Relaxed surfaces of TaNb3Be4B4 (Pmm2)

Miller indices refer to the conventional cell with roughly a = 3.3 Å, b = 3.3 Å, c = 11.3 Å. A slab's termination, or an adsorbate's site, needn't be the most stable one. Unless it was free, the lattice is the bulk crystal's, which may come from another functional.

A (112) slab (20 B, 20 Be, 15 Nb and 5 Ta atoms), relaxed in r2SCAN with the first 20 atoms held:
60
Lattice="4.6155 0 0 0.0039 12.1764 0 0 0 24.1583" pbc="T T F"
B 1.151 2.16 10.297
B 2.306 5.208 10.299
B 1.153 8.259 10.302
B 2.308 11.286 10.295
Be 4.612 2.593 11.722
Be 3.459 5.643 11.724
Be 4.613 8.682 11.722
Be 3.461 11.724 11.721
Nb 1.149 0.416 12.077
Nb 2.304 3.468 12.08
Nb 1.151 6.516 12.082
Ta 2.306 9.552 12.078
B 3.457 1.285 12.433
B 4.612 4.333 12.434
B 3.459 7.384 12.437
B 4.613 10.412 12.43
Be 2.302 1.718 13.857
Be 1.149 4.769 13.86
Be 2.304 7.807 13.857
Be 1.151 10.849 13.857
Be 3.418 1.249 7.37
Be 0.046 4.306 7.38
Be 3.418 7.364 7.383
Be 0.041 10.404 7.36
Nb 1.154 2.162 7.949
Nb 2.314 5.223 7.948
Nb 1.153 8.283 7.948
Ta 2.305 11.301 7.975
B 3.438 3.03 8.069
B 0.026 6.086 8.072
B 3.437 9.144 8.079
B 0.023 12.156 8.084
Be 1.125 0.42 9.604
Be 2.328 3.463 9.589
Be 1.135 6.516 9.589
Be 2.33 9.548 9.602
Nb 3.449 1.283 9.937
Nb 0.006 4.335 9.935
Nb 3.454 7.385 9.939
Ta 0.01 10.417 9.936
Nb 4.6 2.588 14.21
Nb 3.465 5.638 14.209
Ta 4.601 8.675 14.202
Nb 3.469 11.71 14.206
B 1.134 0.412 14.62
B 2.317 3.462 14.622
B 1.134 6.512 14.619
B 2.321 9.541 14.61
Be 4.583 0.837 16.16
Be 3.483 3.893 16.165
Be 4.581 6.93 16.166
Ta 2.259 7.798 16.249
Be 3.484 9.967 16.169
Nb 2.26 1.707 16.277
Nb 1.19 4.758 16.281
Nb 1.192 10.827 16.272
B 0.194 2.647 16.608
B 3.244 5.704 16.613
B 0.186 8.723 16.613
B 3.257 11.776 16.604

A (111) slab (20 B, 20 Be, 15 Nb and 5 Ta atoms), relaxed in r2SCAN with the first 22 atoms held:
60
Lattice="4.6155 0 0 -2.3058 11.5017 0 0 0 26.0126" pbc="T T F"
Nb 1.149 1.598 11.028
B 3.457 2.518 11.216
Be 2.304 9.191 11.405
Ta -0.004 10.113 11.594
B 2.304 11.022 11.78
Be 1.149 6.206 11.972
Nb -1.159 7.13 12.161
B 1.149 8.049 12.349
Be 2.302 3.208 12.535
Nb -0.006 4.135 12.725
B 2.302 5.05 12.913
Be 1.147 0.216 13.1
Nb 3.455 1.135 13.289
B 1.147 2.055 13.477
Be -0.006 8.728 13.666
Ta 2.302 9.65 13.855
B -0.006 10.559 14.041
Be 3.455 5.743 14.232
Nb 1.147 6.667 14.422
B -1.161 7.586 14.61
Be -0.008 2.745 14.796
Nb 2.3 3.672 14.986
Be 1.078 7.123 7.418
Nb -1.227 8.077 7.767
B 1.266 8.913 7.916
Be 2.345 4.101 7.958
Nb -0.004 5.102 8.34
B 2.333 5.974 8.309
Be 1.103 1.097 8.515
Nb 3.441 2.089 8.911
B 1.119 2.973 8.855
Be -0.011 9.74 8.981
Ta 2.289 10.545 9.379
B 2.295 0.036 9.506
Be -1.188 6.679 9.723
Nb 1.128 7.579 9.923
B -1.142 8.539 10.06
Be 0.011 3.67 10.274
Nb 2.308 4.582 10.464
B -0.011 5.519 10.64
Be 3.454 0.671 10.848
B 0.021 4.604 15.223
Be 1.161 11.269 15.358
Nb 1.163 0.674 15.549
B 3.444 1.61 15.792
Be 2.29 8.28 15.9
Ta -0.021 9.211 16.08
B 2.319 10.119 16.323
Nb -1.168 6.222 16.644
Be 1.159 5.3 16.669
B 1.15 7.182 16.913
Be 2.278 2.304 17.217
Nb -0.036 3.198 17.178
B 2.483 4.174 17.322
Nb 3.497 0.161 17.748
Be -1.135 10.838 17.791
B 0.93 1.188 17.887
Be -0.066 7.801 18.235
Ta 2.224 8.808 18.216
B 0.117 9.621 18.483

A (100) slab (16 B, 16 Be, 12 Nb and 4 Ta atoms), relaxed in r2SCAN with the first 24 atoms held:
48
Lattice="3.2622 0 0 0 11.2678 0 0 0 26.3275" pbc="T T F"
Ta 0 0 10.715
Nb 1.631 2.812 10.715
Be 0 4.693 10.715
B 0 6.573 10.715
Be 1.631 7.516 10.715
B 1.631 9.398 10.715
B 1.631 0.929 12.348
Be 0 1.874 12.348
B 0 3.752 12.348
Nb 1.631 5.639 12.348
Nb 0 8.46 12.348
Be 1.631 10.327 12.348
Ta 0 0 13.98
Nb 1.631 2.812 13.98
Be 0 4.693 13.98
B 0 6.573 13.98
Be 1.631 7.516 13.98
B 1.631 9.398 13.98
B 1.631 0.929 15.613
Be 0 1.874 15.613
B 0 3.752 15.613
Nb 1.631 5.639 15.613
Nb 0 8.46 15.613
Be 1.631 10.327 15.613
Be 0 4.705 7.304
Be 1.631 7.535 7.367
B 1.631 9.548 7.532
Nb 1.631 2.762 7.572
Ta 0 11.207 7.556
B 0 6.604 7.77
B 0 3.73 9.034
Nb 1.631 5.618 9.03
Nb 0 8.505 8.999
B 1.631 0.94 9.07
Be 0 1.87 9.097
Be 1.631 10.363 9.147
Be 0 4.736 17.186
Be 1.631 7.507 17.241
Nb 1.631 2.855 17.322
B 0 6.586 17.276
B 1.631 9.377 17.29
Ta 0 11.248 17.285
B 1.631 0.961 18.55
B 0 3.887 18.784
Nb 1.631 5.562 18.799
Nb 0 8.429 18.751
Be 0 1.879 18.958
Be 1.631 10.35 19.016

A (110) slab (20 B, 20 Be, 15 Nb and 5 Ta atoms), relaxed in r2SCAN with the first 24 atoms held:
60
Lattice="4.6155 0 0 0 11.2678 0 0 0 25.2848" pbc="T T F"
Be 3.457 1.874 10.912
Nb 1.149 2.812 10.912
B 3.457 3.752 10.912
Be 1.149 7.516 10.912
Nb 3.457 8.46 10.912
B 1.149 9.398 10.912
Ta 2.302 0 12.065
B 4.61 0.929 12.065
Be 2.302 4.693 12.065
Nb 4.61 5.639 12.065
B 2.302 6.573 12.065
Be 4.61 10.327 12.065
Be 1.147 1.874 13.219
Nb 3.455 2.812 13.219
B 1.147 3.752 13.219
Be 3.455 7.516 13.219
Nb 1.147 8.46 13.219
B 3.455 9.398 13.219
Ta 4.608 0 14.373
B 2.3 0.929 14.373
Be 4.608 4.693 14.373
Nb 2.3 5.639 14.373
B 4.608 6.573 14.373
Be 2.3 10.327 14.373
Be 2.386 4.7 7.442
Be 0.075 10.325 7.416
B 4.517 0.892 7.532
B 2.2 6.545 7.55
Ta 2.393 0.047 7.618
Nb 0.095 5.686 7.57
Be 1.144 1.929 8.446
Be 3.463 7.569 8.447
Nb 3.458 2.788 8.645
B 1.165 3.813 8.579
Nb 1.162 8.445 8.642
B 3.473 9.46 8.585
B 2.286 0.95 9.737
B 4.6 6.595 9.722
Ta 0.012 0.007 9.804
Be 0.001 4.695 9.762
Nb 2.317 5.648 9.801
Be 2.316 10.327 9.782
Be 3.461 1.882 15.511
Nb 1.159 2.822 15.483
Be 1.153 7.518 15.526
Nb 3.468 8.468 15.481
B 3.438 3.776 15.562
B 1.133 9.42 15.559
Nb 4.61 5.612 16.644
Ta 2.312 11.25 16.62
B 0.004 0.986 16.687
B 2.316 6.634 16.711
Be 2.295 4.741 16.838
Be 4.611 10.38 16.837
Nb 3.535 2.848 17.708
B 1.037 3.705 17.734
Nb 1.248 8.513 17.715
B 3.332 9.385 17.739
Be 1.22 1.856 17.849
Be 3.538 7.535 17.843

A (103) slab (20 B, 20 Be, 15 Nb and 5 Ta atoms), relaxed in r2SCAN with the first 24 atoms held:
60
Lattice="3.2622 0 0 0 14.93 0 0 0 26.6066" pbc="T T F"
Ta 0 8.504 11.149
Be 0 10.989 11.147
Nb 1.631 1.042 11.152
Be 1.631 3.531 11.152
Be 1.631 6.723 11.764
Be 0 14.187 11.764
B 1.631 4.951 12.386
B 0 12.406 12.378
B 0 0.677 12.997
Nb 0 3.172 13.003
B 1.631 8.134 12.99
Nb 1.631 10.626 12.994
Be 1.631 1.388 13.616
Ta 0 6.362 13.613
Be 0 8.847 13.611
Nb 1.631 13.83 13.616
Be 1.631 4.581 14.228
Be 0 12.045 14.228
B 0 10.264 14.842
B 1.631 2.809 14.851
Nb 0 1.03 15.467
B 1.631 5.992 15.455
Nb 1.631 8.484 15.458
B 0 13.465 15.461
B 0 1.666 7.608
B 1.631 9.166 7.616
Nb 1.631 0.105 8.11
Nb 0 7.595 8.113
B 0 4.867 8.178
B 1.631 12.299 8.165
Be 1.631 5.683 8.472
Be 0 13.122 8.453
Nb 1.631 3.19 8.66
Ta 0 10.64 8.679
Be 0 1.412 9.386
Be 1.631 8.878 9.387
B 1.631 7.074 9.883
B 0 14.52 9.87
B 0 2.841 10.549
Nb 0 5.311 10.534
Nb 1.631 12.762 10.527
B 1.631 10.294 10.55
Ta 0 4.215 16.101
Be 0 6.71 16.05
Nb 1.631 11.682 16.106
Be 1.631 14.178 16.057
Be 1.631 2.439 16.719
Be 0 9.9 16.73
B 1.631 0.646 17.336
B 0 8.1 17.336
Nb 1.631 6.342 17.804
Nb 0 13.824 17.819
B 1.631 3.831 18.039
B 0 11.309 18.038
Ta 0 1.992 18.44
Nb 1.631 9.448 18.462
Be 0 4.639 18.658
Be 1.631 12.108 18.662
Be 0 7.62 19.242
Be 1.631 0.207 19.254

A (013) slab (20 B, 20 Be, 15 Nb and 5 Ta atoms), relaxed in r2SCAN with the first 24 atoms held:
60
Lattice="3.265 0 0 0 14.9245 0 0 0 26.6086" pbc="T T F"
Nb 0 1.085 11.148
Be 0 13.521 11.15
Be 1.633 6.058 11.15
Nb 1.633 8.537 11.157
Be 1.633 2.863 11.764
Be 0 10.319 11.77
B 1.633 4.647 12.376
B 0 12.101 12.383
B 1.633 1.446 12.995
Ta 0 6.418 12.998
B 0 8.899 13.004
Nb 1.633 13.876 13.001
Be 0 0.736 13.613
Nb 0 3.225 13.611
Be 1.633 8.197 13.613
Nb 1.633 10.677 13.62
Be 1.633 5.002 14.227
Be 0 12.459 14.233
B 1.633 6.786 14.839
B 0 14.24 14.846
Nb 1.633 1.091 15.464
B 1.633 3.585 15.458
Ta 0 8.557 15.461
B 0 11.038 15.467
B 1.633 0.496 7.611
B 0 7.906 7.617
Ta 0 2.034 8.141
Nb 1.633 9.472 8.118
B 0 4.689 8.171
B 1.633 12.192 8.176
Be 1.633 3.91 8.472
Be 0 11.377 8.471
Nb 1.633 6.39 8.668
Nb 0 13.876 8.653
Be 1.633 0.71 9.392
Be 0 8.165 9.392
B 1.633 2.533 9.884
B 0 9.983 9.88
Ta 0 4.285 10.537
Nb 1.633 11.742 10.533
B 1.633 14.209 10.547
B 0 6.736 10.555
Be 1.633 10.331 16.044
Be 0 2.871 16.053
Nb 0 5.372 16.098
Nb 1.633 12.822 16.107
Be 1.633 7.146 16.729
Be 0 14.598 16.736
B 0 1.475 17.338
B 1.633 8.947 17.321
Nb 1.633 3.237 17.812
Ta 0 10.693 17.797
B 1.633 5.742 18.037
B 0 13.178 18.044
Nb 1.633 0.125 18.463
Nb 0 7.611 18.453
Be 0 4.948 18.657
Be 1.633 12.376 18.672
Be 0 1.949 19.244
Be 1.633 9.442 19.239

A (015) slab (24 B, 24 Be, 18 Nb and 6 Ta atoms), relaxed in r2SCAN with the first 24 atoms held:
72
Lattice="3.265 0 0 0 19.8246 0 0 0 24.9459" pbc="T T F"
B 1.633 3.236 11.158
B 0 13.141 11.169
Nb 0 5.112 11.313
Nb 1.633 15.016 11.324
Be 1.633 6.987 11.468
Be 0 16.895 11.475
B 1.633 8.866 11.617
B 0 18.773 11.626
Nb 1.633 0.821 11.784
Ta 0 10.736 11.78
Be 0 2.701 11.933
Be 1.633 12.613 11.933
B 1.633 5.92 13.012
B 0 15.825 13.023
Nb 0 7.796 13.167
Nb 1.633 17.7 13.178
Be 1.633 9.671 13.322
Be 0 19.579 13.329
B 0 1.632 13.48
B 1.633 11.55 13.471
Nb 1.633 3.505 13.638
Ta 0 13.42 13.634
Be 0 5.385 13.787
Be 1.633 15.297 13.788
Be 1.633 1.682 7.576
B 0 7.886 7.561
Be 0 11.571 7.581
B 1.633 17.83 7.559
Nb 1.633 9.53 7.698
Nb 0 19.451 7.687
B 1.633 3.629 8.022
B 0 13.502 8.041
Be 1.633 7.177 8.079
Be 0 17.094 8.088
Ta 0 5.271 8.181
Nb 1.633 15.159 8.161
B 1.633 0.535 9.219
B 0 10.437 9.237
Nb 0 2.459 9.375
Nb 1.633 12.35 9.396
Be 1.633 4.325 9.695
B 1.633 6.191 9.743
Be 0 14.231 9.695
B 0 16.094 9.746
Ta 0 8.053 9.931
Nb 1.633 17.961 9.929
Be 0 0.03 10.068
Be 1.633 9.938 10.072
B 1.633 8.618 14.855
B 0 18.521 14.856
Nb 1.633 0.559 15.034
Nb 0 10.482 15.02
Be 0 2.427 15.207
Be 1.633 12.346 15.196
B 0 4.306 15.384
B 1.633 14.224 15.369
Be 1.633 17.988 15.541
Nb 1.633 6.184 15.553
Be 0 8.089 15.551
Ta 0 16.094 15.554
B 0 1.34 16.817
Nb 1.633 3.23 16.785
B 1.633 11.268 16.799
Nb 0 13.157 16.769
B 0 7.112 17.072
B 1.633 17.023 17.065
Be 0 5.148 17.232
Nb 1.633 8.745 17.216
Be 1.633 15.059 17.223
Ta 0 18.65 17.19
Be 0 10.656 17.544
Be 1.633 0.725 17.573

A (105) slab (24 B, 24 Be, 18 Nb and 6 Ta atoms), relaxed in r2SCAN with the first 24 atoms held:
72
Lattice="3.2622 0 0 0 19.8361 0 0 0 24.9583" pbc="T T F"
B 0 3.734 11.168
B 1.631 13.646 11.159
Nb 1.631 1.859 11.326
Ta 0 11.775 11.322
Be 1.631 9.897 11.476
Be 0 19.815 11.475
B 1.631 8.026 11.638
B 0 17.937 11.628
Nb 0 6.149 11.793
Nb 1.631 16.059 11.782
Be 1.631 4.27 11.944
Be 0 14.183 11.938
B 0 1.047 13.023
B 1.631 10.959 13.014
Ta 0 9.088 13.177
Nb 1.631 19.008 13.181
Be 1.631 7.21 13.331
Be 0 17.128 13.33
B 1.631 5.338 13.493
B 0 15.249 13.483
Nb 0 3.462 13.648
Nb 1.631 13.372 13.637
Be 1.631 1.582 13.799
Be 0 11.496 13.792
B 1.631 18.861 7.548
Be 0 5.307 7.587
B 0 8.98 7.568
Be 1.631 15.224 7.561
Nb 1.631 7.356 7.697
Ta 0 17.249 7.716
B 0 3.374 8.045
Be 1.631 9.712 8.096
B 1.631 13.303 8.055
Be 0 19.613 8.068
Nb 1.631 1.717 8.163
Nb 0 11.644 8.171
B 0 6.445 9.232
B 1.631 16.343 9.233
Nb 1.631 4.528 9.393
Ta 0 14.44 9.393
B 0 0.777 9.74
Be 0 2.641 9.697
Be 1.631 12.563 9.696
B 1.631 10.709 9.76
Nb 0 8.841 9.94
Nb 1.631 18.745 9.928
Be 1.631 6.95 10.079
Be 0 16.855 10.085
B 1.631 8.26 14.855
B 0 18.184 14.865
Ta 0 6.399 15.031
Nb 1.631 16.32 15.037
Be 1.631 4.535 15.197
Be 0 14.449 15.205
B 1.631 2.662 15.392
B 0 12.57 15.386
Nb 1.631 10.689 15.549
Nb 0 0.788 15.572
Be 0 8.791 15.56
Be 1.631 18.716 15.563
Ta 0 3.733 16.768
B 1.631 5.594 16.809
Nb 1.631 13.642 16.786
B 0 15.529 16.81
B 0 9.766 17.079
B 1.631 19.695 17.082
Nb 1.631 8.128 17.216
Be 0 11.726 17.235
Nb 0 18.057 17.227
Be 1.631 1.836 17.268
Be 0 6.219 17.556
Be 1.631 16.143 17.56

A (110) slab (40 B, 40 Be, 30 Nb and 10 Ta atoms), relaxed in r2SCAN:
120
Lattice="4.6155 0 0 0 22.5356 0 0 0 26.4386" pbc="T T F"
Be 3.41 1.837 7.429
Be 1.093 7.515 7.445
B 1.302 9.361 7.546
Nb 1.108 2.845 7.601
B 3.58 3.686 7.568
Nb 3.385 8.478 7.592
Be 2.325 4.735 8.454
Be 0.023 10.37 8.457
Be 0.038 21.579 8.542
B 0.039 0.927 8.563
B 2.307 6.624 8.587
Be 2.374 15.956 8.554
Nb 0.004 5.613 8.655
Ta 2.354 11.176 8.687
B 4.423 12.199 8.709
Nb 0.081 16.942 8.692
B 2.192 17.8 8.668
Ta 2.308 0.093 8.775
Be 3.46 18.836 9.545
Be 1.141 13.168 9.551
B 1.179 3.777 9.735
B 3.483 9.401 9.741
B 1.15 15.066 9.7
B 3.458 20.729 9.698
Be 1.12 1.903 9.814
Nb 3.438 2.798 9.81
Be 3.46 7.509 9.786
Nb 1.146 8.459 9.817
Nb 3.47 14.063 9.766
Nb 1.159 19.714 9.764
B 2.278 12.202 10.843
B 4.592 17.861 10.839
Ta 4.603 0.008 10.937
B 2.289 0.938 10.94
Be 0.003 4.679 10.919
Nb 2.31 5.629 10.906
B 0.003 6.564 10.923
Be 2.335 10.313 10.932
Ta 0.028 11.236 10.913
Be 0.004 15.968 10.892
Nb 2.316 16.906 10.917
Be 2.297 21.591 10.915
Be 3.456 13.125 12.02
Nb 1.152 14.066 12.005
B 3.46 15.01 12.026
Be 1.138 18.775 12.025
Nb 3.449 19.721 12.005
B 1.138 20.659 12.045
Be 3.446 1.878 12.102
Nb 1.137 2.811 12.122
B 3.462 3.757 12.095
Be 1.157 7.501 12.094
Nb 3.467 8.438 12.113
B 1.169 9.389 12.078
B 4.608 0.926 13.242
Be 2.301 4.685 13.249
Nb 4.609 5.629 13.223
B 2.313 6.571 13.25
Be 0.011 10.312 13.223
Ta 2.325 11.258 13.215
B 4.611 12.193 13.197
Be 2.303 15.953 13.19
Nb 4.611 16.897 13.215
B 2.291 17.838 13.189
Be 4.592 21.58 13.216
Ta 2.279 22.526 13.223
Be 1.157 13.146 14.337
Nb 3.467 14.079 14.317
B 1.142 15.024 14.344
Be 3.447 18.769 14.344
Nb 1.137 19.706 14.326
Be 1.147 1.857 14.418
Nb 3.451 2.799 14.433
B 1.144 3.742 14.413
Be 3.466 7.507 14.413
Nb 1.155 8.453 14.434
B 3.466 9.392 14.394
B 3.434 20.656 14.361
Be 4.6 4.7 15.547
Nb 2.287 5.638 15.522
Be 2.307 10.323 15.524
Ta 0.001 11.275 15.502
B 2.314 12.206 15.499
Be 4.601 15.947 15.52
Nb 2.294 16.896 15.533
B 4.601 17.832 15.516
Be 2.269 21.581 15.507
Ta 4.575 22.504 15.525
B 2.326 0.935 15.595
B 0.012 6.593 15.599
Be 3.484 13.17 16.625
Nb 1.166 14.066 16.629
Nb 3.458 19.727 16.622
Nb 1.134 2.795 16.673
B 3.453 3.798 16.739
Nb 3.445 8.446 16.675
B 1.145 9.461 16.741
B 3.425 15.044 16.704
Be 1.144 18.777 16.653
B 1.121 20.668 16.698
Be 3.463 1.9 16.888
Be 1.144 7.568 16.894
B 0.18 0.931 17.73
Nb 4.523 5.674 17.747
Ta 2.295 11.361 17.664
B 2.412 6.532 17.771
Nb 4.6 16.88 17.784
Ta 2.25 22.444 17.751
Be 2.23 4.689 17.884
Be 4.566 10.311 17.897
B 4.565 12.195 17.876
B 2.297 17.892 17.852
Be 2.279 16.002 17.985
Be 4.58 21.638 17.981
Nb 3.496 14.113 18.837
Nb 1.218 19.746 18.847
B 1.023 14.954 18.871
B 3.302 20.629 18.893
Be 1.194 13.105 19.01
Be 3.511 18.783 18.994
